Relaxed crystal structures

Hf5BN4 (Cmcm), relaxed in r2SCAN:
{"group": "Cmcm", "cell": {"a": 3.251, "b": 45.736, "c": 3.186}, "sites": [["Hf", "4c", 0, 0.0293, 0.25], ["Hf", "4c", 0, 0.4245, 0.25], ["Hf", "4c", 0, 0.1257, 0.25], ["Hf", "4c", 0, 0.3235, 0.25], ["Hf", "4c", 0, 0.225, 0.25], ["B", "4c", 0, 0.4895, 0.25], ["N", "4c", 0, 0.0786, 0.25], ["N", "4c", 0, 0.3739, 0.25], ["N", "4c", 0, 0.1752, 0.25], ["N", "4c", 0, 0.2744, 0.25]]}

Zr7N8 (P-1), relaxed in PBEsol:
{"group": "P-1", "cell": {"a": 5.536, "b": 5.553, "c": 6.414, "alpha": 89.97, "beta": 106.91, "gamma": 99.74}, "sites": [["Zr", "1a", 0, 0, 0], ["Zr", "2i", 0.0044, 0.4983, 0.2571], ["Zr", "2i", 0.4804, 0.2496, 0.8669], ["Zr", "2i", 0.4935, 0.2367, 0.3765], ["N", "2i", 0.2491, 0.3766, 0.0649], ["N", "2i", 0.2584, 0.3912, 0.5631], ["N", "2i", 0.2596, 0.8654, 0.305], ["N", "2i", 0.2622, 0.8696, 0.8261]]}
